Relaxed structures: P63/mmc WB2(0001) on Fm-3m Cu(110)

7 cells of WB2(0001) on 6 of Cu(110), with [1-100] along [1-10]; the film is strained by +1.8% and −3.0% in the plane and +0.5% along its normal. The learned potential PET-MAD placed the film on the substrate, for up to three pairs of terminations. DFT then relaxed up to 6 Å on each side of the interface, with the rest of the substrate held and the rest of the film rigid, and the same atoms of each slab alone.

The interface (56 B, 60 Cu and 28 W atoms), relaxed in r2SCAN+rVV10:
144
Lattice="-5.0479 0 0 -2.5239 -10.7081 0 0 0 40.32" pbc="T T F"
Cu -6.306 -8.925 7.439
Cu -3.782 -8.925 7.439
Cu -6.306 -5.356 7.439
Cu -3.782 -5.356 7.439
Cu -3.782 -1.787 7.439
Cu -1.258 -1.787 7.439
Cu -5.044 -7.141 8.574
Cu -2.52 -7.141 8.574
Cu -5.044 -3.571 8.574
Cu -2.52 -3.571 8.574
Cu -5.044 -0.002 8.574
Cu -2.52 -0.002 8.574
Cu -6.305 -8.923 9.871
Cu -3.781 -8.923 9.871
Cu -6.305 -5.354 9.871
Cu -3.781 -5.354 9.871
Cu -3.781 -1.784 9.871
Cu -1.257 -1.784 9.871
Cu -5.046 -7.139 11.106
Cu -2.523 -7.139 11.106
Cu -5.046 -3.57 11.106
Cu -2.523 -3.57 11.106
Cu -5.046 0 11.106
Cu -2.523 0 11.106
Cu -6.31 -8.924 12.345
Cu -3.786 -8.924 12.345
Cu -3.786 -5.354 12.345
Cu -1.262 -5.354 12.345
Cu -3.786 -1.785 12.345
Cu -1.262 -1.785 12.345
Cu -5.045 -10.703 13.604
Cu -2.53 -10.706 13.606
Cu -5.047 -7.142 13.605
Cu -2.531 -7.144 13.605
Cu -5.05 -3.57 13.602
Cu -2.525 -3.568 13.601
Cu -6.312 -8.925 14.862
Cu -3.789 -8.924 14.895
Cu -3.792 -5.356 14.87
Cu -1.266 -5.362 14.857
Cu -3.79 -1.776 14.857
Cu -1.264 -1.78 14.875
Cu -5.052 -10.706 16.11
Cu -2.527 -10.702 16.117
Cu -5.052 -7.145 16.11
Cu -2.529 -7.143 16.112
Cu -5.056 -3.567 16.096
Cu -2.532 -3.568 16.092
Cu -6.312 -8.92 17.394
Cu -3.793 -5.372 17.415
Cu -1.268 -5.319 17.377
Cu -3.794 -1.82 17.38
Cu -1.271 -1.769 17.43
Cu -3.796 -8.924 17.499
Cu -5.099 -7.092 18.559
Cu -2.484 -7.123 18.563
Cu -5.049 -3.559 18.565
Cu -2.531 -3.59 18.556
Cu -5.01 -0.019 18.567
Cu -2.586 -0.031 18.553
W -6.353 -8.954 20.507
W -6.343 -5.829 20.549
W -3.82 -1.369 20.541
W -3.806 -4.45 20.605
W -1.291 -2.751 20.612
W -3.822 -10.433 20.661
W -3.812 -7.489 20.656
B -7.122 -10.496 22.097
B -4.627 -8.956 22.145
B -2.072 -7.413 22.098
B -4.616 -5.921 22.124
B -2.082 -4.341 22.111
B -4.607 -2.864 22.108
B -2.095 -1.284 22.128
B -6.329 -8.955 22.709
B -6.321 -5.888 22.719
B -3.795 -4.376 22.743
B -1.271 -2.828 22.747
B -3.8 -1.314 22.717
B -3.799 -10.484 22.773
B -3.798 -7.428 22.77
W -7.124 -10.483 24.343
W -2.076 -7.426 24.344
W -4.605 -2.833 24.349
W -4.623 -8.955 24.368
W -4.615 -5.892 24.36
W -2.082 -4.368 24.352
W -2.093 -1.309 24.361
B -5.454 -10.486 25.966
B -3.761 -10.486 25.966
B -6.284 -8.956 25.966
B -2.929 -8.957 25.966
B -5.454 -7.427 25.966
B -3.761 -7.426 25.966
B -6.285 -5.897 25.966
B -2.929 -5.897 25.966
B -5.454 -4.367 25.966
B -3.761 -4.367 25.966
B -2.929 -2.838 25.966
B -1.237 -2.837 25.966
B -3.761 -1.308 25.966
B -0.406 -1.308 25.966
W -7.135 -10.486 27.575
W -4.611 -8.957 27.575
W -2.087 -7.427 27.575
W -4.611 -5.897 27.575
W -2.087 -4.367 27.575
W -4.611 -2.838 27.575
W -2.087 -1.308 27.575
B -3.791 -10.488 29.135
B -6.315 -8.958 29.135
B -3.791 -7.428 29.135
B -6.315 -5.899 29.135
B -3.791 -4.369 29.135
B -1.267 -2.839 29.135
B -3.791 -1.31 29.135
B -7.131 -10.486 29.784
B -4.607 -8.956 29.784
B -2.083 -7.427 29.784
B -4.607 -5.897 29.784
B -2.083 -4.367 29.784
B -4.607 -2.837 29.784
B -2.083 -1.308 29.784
W -3.79 -10.484 31.376
W -6.314 -8.954 31.376
W -3.79 -7.425 31.376
W -6.314 -5.895 31.376
W -3.79 -4.365 31.376
W -1.266 -2.836 31.376
W -3.79 -1.306 31.376
B -7.168 -10.486 32.97
B -5.474 -10.486 32.959
B -4.644 -8.956 32.97
B -2.95 -8.956 32.959
B -5.474 -7.426 32.959
B -2.12 -7.426 32.97
B -4.644 -5.897 32.97
B -2.95 -5.896 32.959
B -5.474 -4.367 32.959
B -2.12 -4.367 32.97
B -4.644 -2.837 32.97
B -2.95 -2.837 32.959
B -2.12 -1.307 32.97
B -0.426 -1.307 32.959

The strained slab of P63/mmc WB2(0001) alone (56 B and 28 W atoms), relaxed in r2SCAN+rVV10:
84
Lattice="-5.0479 0 0 -2.5239 -10.7081 0 0 0 25.6" pbc="T T F"
W -3.817 -10.483 6.607
W -6.34 -8.953 6.607
W -3.817 -7.423 6.607
W -6.34 -5.894 6.607
W -3.817 -4.364 6.607
W -1.292 -2.834 6.607
W -3.817 -1.305 6.607
B -7.149 -10.48 8.102
B -4.625 -8.95 8.102
B -2.101 -7.421 8.102
B -4.625 -5.891 8.102
B -2.101 -4.361 8.102
B -4.625 -2.832 8.102
B -2.101 -1.302 8.102
B -3.802 -10.483 8.728
B -6.326 -8.954 8.728
B -3.802 -7.424 8.728
B -6.326 -5.894 8.728
B -3.802 -4.364 8.728
B -1.278 -2.835 8.728
B -3.802 -1.305 8.728
W -7.144 -10.48 10.347
W -4.62 -8.95 10.347
W -2.096 -7.42 10.347
W -4.62 -5.891 10.347
W -2.096 -4.361 10.347
W -4.62 -2.831 10.347
W -2.096 -1.302 10.347
B -5.463 -10.482 11.959
B -3.77 -10.482 11.959
B -6.294 -8.952 11.959
B -2.939 -8.953 11.959
B -5.463 -7.423 11.959
B -3.77 -7.423 11.959
B -6.294 -5.893 11.959
B -2.939 -5.893 11.959
B -5.463 -4.363 11.959
B -3.77 -4.363 11.959
B -2.939 -2.834 11.959
B -1.246 -2.833 11.959
B -3.77 -1.304 11.959
B -0.415 -1.304 11.959
W -7.144 -10.482 13.568
W -4.62 -8.953 13.568
W -2.096 -7.423 13.568
W -4.62 -5.893 13.568
W -2.096 -4.363 13.568
W -4.62 -2.834 13.568
W -2.096 -1.304 13.568
B -3.8 -10.484 15.128
B -6.324 -8.954 15.128
B -3.8 -7.424 15.128
B -6.324 -5.895 15.128
B -3.8 -4.365 15.128
B -1.276 -2.835 15.128
B -3.8 -1.306 15.128
B -7.141 -10.482 15.777
B -4.617 -8.952 15.777
B -2.093 -7.423 15.777
B -4.617 -5.893 15.777
B -2.093 -4.363 15.777
B -4.617 -2.833 15.777
B -2.093 -1.304 15.777
W -3.799 -10.48 17.369
W -6.323 -8.951 17.369
W -3.799 -7.421 17.369
W -6.323 -5.891 17.369
W -3.799 -4.361 17.369
W -1.275 -2.832 17.369
W -3.799 -1.302 17.369
B -7.177 -10.482 18.963
B -5.483 -10.482 18.952
B -4.653 -8.952 18.963
B -2.959 -8.952 18.952
B -5.483 -7.422 18.952
B -2.129 -7.422 18.963
B -4.653 -5.893 18.963
B -2.959 -5.893 18.952
B -5.483 -4.363 18.952
B -2.129 -4.363 18.963
B -4.653 -2.833 18.963
B -2.959 -2.833 18.952
B -2.129 -1.304 18.963
B -0.435 -1.303 18.952

The interface (56 B, 60 Cu and 28 W atoms), relaxed in r2SCAN+rVV10:
144
Lattice="-5.0479 0 0 -2.5239 -10.7081 0 0 0 38.4" pbc="T T F"
Cu -6.306 -8.925 6.583
Cu -3.782 -8.925 6.583
Cu -6.306 -5.356 6.583
Cu -3.782 -5.356 6.583
Cu -3.782 -1.787 6.583
Cu -1.258 -1.787 6.583
Cu -5.044 -7.141 7.719
Cu -2.52 -7.141 7.719
Cu -5.044 -3.571 7.719
Cu -2.52 -3.571 7.719
Cu -5.044 -0.002 7.719
Cu -2.52 -0.002 7.719
Cu -6.305 -8.923 9.016
Cu -3.781 -8.923 9.016
Cu -6.305 -5.354 9.016
Cu -3.781 -5.354 9.016
Cu -3.781 -1.784 9.016
Cu -1.257 -1.784 9.016
Cu -5.046 -7.139 10.251
Cu -2.523 -7.139 10.251
Cu -5.046 -3.57 10.251
Cu -2.523 -3.57 10.251
Cu -5.046 0 10.251
Cu -2.523 0 10.251
Cu -6.31 -8.924 11.489
Cu -3.786 -8.924 11.489
Cu -3.786 -5.354 11.489
Cu -1.262 -5.354 11.489
Cu -3.786 -1.785 11.489
Cu -1.262 -1.785 11.489
Cu -5.047 -7.136 12.744
Cu -2.525 -3.57 12.75
Cu -2.524 -0.002 12.741
Cu -2.525 -7.141 12.761
Cu -5.048 -3.565 12.757
Cu 0 0 12.764
Cu -6.311 -8.926 13.994
Cu -3.783 -8.924 13.993
Cu -3.786 -5.351 13.994
Cu -1.262 -5.353 13.993
Cu -3.788 -1.784 13.999
Cu -1.259 -1.781 13.996
Cu -5.048 -10.707 15.23
Cu -5.048 -7.146 15.236
Cu -7.569 -10.707 15.296
Cu -2.523 -7.138 15.283
Cu -5.049 -3.57 15.275
Cu -2.521 -3.557 15.252
Cu -6.342 -8.923 16.496
Cu -3.761 -8.93 16.49
Cu -6.305 -5.358 16.491
Cu -3.766 -5.36 16.484
Cu -3.809 -1.777 16.503
Cu -1.233 -1.766 16.501
Cu -5.06 -10.695 17.624
Cu -5.02 -7.162 17.649
Cu -2.475 -3.536 17.688
Cu -4.999 -3.612 17.78
Cu -2.505 -7.122 17.865
Cu -2.552 -10.684 17.997
B -6.002 -10.608 19.532
B -6.84 -9.075 19.55
B -6.009 -7.552 19.511
B -3.486 -6.019 19.545
B -6.012 -4.49 19.525
B -3.489 -2.957 19.505
B -4.311 -10.605 19.567
B -3.483 -9.078 19.567
B -4.31 -7.56 19.564
B -1.79 -6.003 19.565
B -4.314 -4.506 19.569
B -1.788 -2.943 19.566
B -4.316 -1.438 19.553
B -0.96 -1.43 19.566
W -2.64 -10.609 21.174
W -5.175 -9.078 21.165
W -2.643 -7.55 21.168
W -5.173 -6.022 21.163
W -2.648 -4.487 21.163
W -5.168 -2.962 21.164
W -2.651 -1.431 21.165
B -4.352 -10.608 22.73
B -6.873 -9.079 22.732
B -4.352 -7.545 22.729
B -1.827 -6.021 22.73
B -4.352 -4.486 22.729
B -1.829 -2.963 22.729
B -4.35 -1.428 22.731
B -2.649 -10.608 23.356
B -5.171 -9.078 23.355
B -2.649 -7.549 23.353
B -5.173 -6.018 23.352
B -2.649 -4.49 23.351
B -5.173 -2.96 23.352
B -2.648 -1.431 23.354
W -4.359 -10.611 24.956
W -6.882 -9.081 24.956
W -4.359 -7.552 24.956
W -1.835 -6.022 24.956
W -4.359 -4.492 24.956
W -1.835 -2.962 24.956
W -4.359 -1.433 24.956
B -6.039 -10.612 26.565
B -2.684 -10.612 26.565
B -5.208 -9.082 26.565
B -3.515 -9.082 26.565
B -6.039 -7.552 26.565
B -2.684 -7.553 26.565
B -5.208 -6.023 26.565
B -3.515 -6.023 26.565
B -6.039 -4.493 26.565
B -2.684 -4.493 26.565
B -5.208 -2.963 26.565
B -3.515 -2.963 26.565
B -2.684 -1.434 26.565
B -0.992 -1.434 26.565
W -4.359 -10.613 28.155
W -6.883 -9.084 28.155
W -4.359 -7.554 28.155
W -1.835 -6.024 28.155
W -4.359 -4.494 28.155
W -1.835 -2.965 28.155
W -4.359 -1.435 28.155
B -2.657 -10.614 29.745
B -5.181 -9.084 29.745
B -2.657 -7.554 29.745
B -5.181 -6.024 29.745
B -2.657 -4.495 29.745
B -5.181 -2.965 29.745
B -2.657 -1.435 29.745
B -4.362 -10.613 30.39
B -6.886 -9.083 30.39
B -4.362 -7.553 30.39
B -1.839 -6.024 30.39
B -4.362 -4.494 30.39
B -1.839 -2.964 30.39
B -4.362 -1.434 30.39
W -2.644 -10.614 31.886
W -5.168 -9.084 31.886
W -2.644 -7.555 31.886
W -5.168 -6.025 31.886
W -2.644 -4.495 31.886
W -5.168 -2.965 31.886
W -2.644 -1.436 31.886

The strained slab of P63/mmc WB2(0001) alone (56 B and 28 W atoms), relaxed in r2SCAN+rVV10:
84
Lattice="-5.0479 0 0 -2.5239 -10.7081 0 0 0 25.6" pbc="T T F"
B -5.999 -10.606 6.615
B -4.306 -10.606 6.625
B -6.83 -9.076 6.625
B -3.475 -9.076 6.615
B -5.999 -7.547 6.615
B -4.306 -7.547 6.625
B -3.475 -6.017 6.615
B -1.782 -6.017 6.625
B -5.999 -4.487 6.615
B -4.306 -4.487 6.625
B -3.475 -2.958 6.615
B -1.782 -2.957 6.625
B -4.306 -1.428 6.625
B -0.951 -1.428 6.615
W -2.637 -10.607 8.236
W -5.161 -9.077 8.236
W -2.637 -7.547 8.236
W -5.161 -6.018 8.236
W -2.637 -4.488 8.236
W -5.161 -2.958 8.236
W -2.637 -1.428 8.236
B -4.344 -10.607 9.82
B -6.868 -9.077 9.82
B -4.344 -7.547 9.82
B -1.82 -6.018 9.82
B -4.344 -4.488 9.82
B -1.82 -2.958 9.82
B -4.344 -1.429 9.82
B -2.638 -10.605 10.429
B -5.162 -9.075 10.429
B -2.638 -7.546 10.429
B -5.162 -6.016 10.429
B -2.638 -4.486 10.429
B -5.162 -2.957 10.429
B -2.638 -1.427 10.429
W -4.341 -10.606 12.032
W -6.865 -9.076 12.032
W -4.341 -7.547 12.032
W -1.817 -6.017 12.032
W -4.341 -4.487 12.032
W -1.817 -2.957 12.032
W -4.341 -1.428 12.032
B -6.022 -10.607 13.641
B -2.667 -10.607 13.641
B -5.191 -9.077 13.641
B -3.498 -9.077 13.641
B -6.022 -7.548 13.641
B -2.667 -7.548 13.641
B -5.191 -6.018 13.641
B -3.498 -6.018 13.641
B -6.022 -4.488 13.641
B -2.667 -4.488 13.641
B -5.191 -2.958 13.641
B -3.498 -2.958 13.641
B -2.667 -1.429 13.641
B -0.974 -1.429 13.641
W -4.341 -10.608 15.231
W -6.865 -9.079 15.231
W -4.341 -7.549 15.231
W -1.817 -6.019 15.231
W -4.341 -4.489 15.231
W -1.817 -2.96 15.231
W -4.341 -1.43 15.231
B -2.639 -10.608 16.821
B -5.163 -9.079 16.821
B -2.639 -7.549 16.821
B -5.163 -6.019 16.821
B -2.639 -4.489 16.821
B -5.163 -2.96 16.821
B -2.639 -1.43 16.821
B -4.345 -10.608 17.466
B -6.869 -9.078 17.466
B -4.345 -7.548 17.466
B -1.821 -6.019 17.466
B -4.345 -4.489 17.466
B -1.821 -2.959 17.466
B -4.345 -1.429 17.466
W -2.626 -10.609 18.962
W -5.15 -9.079 18.962
W -2.626 -7.55 18.962
W -5.15 -6.02 18.962
W -2.626 -4.49 18.962
W -5.15 -2.96 18.962
W -2.626 -1.431 18.962
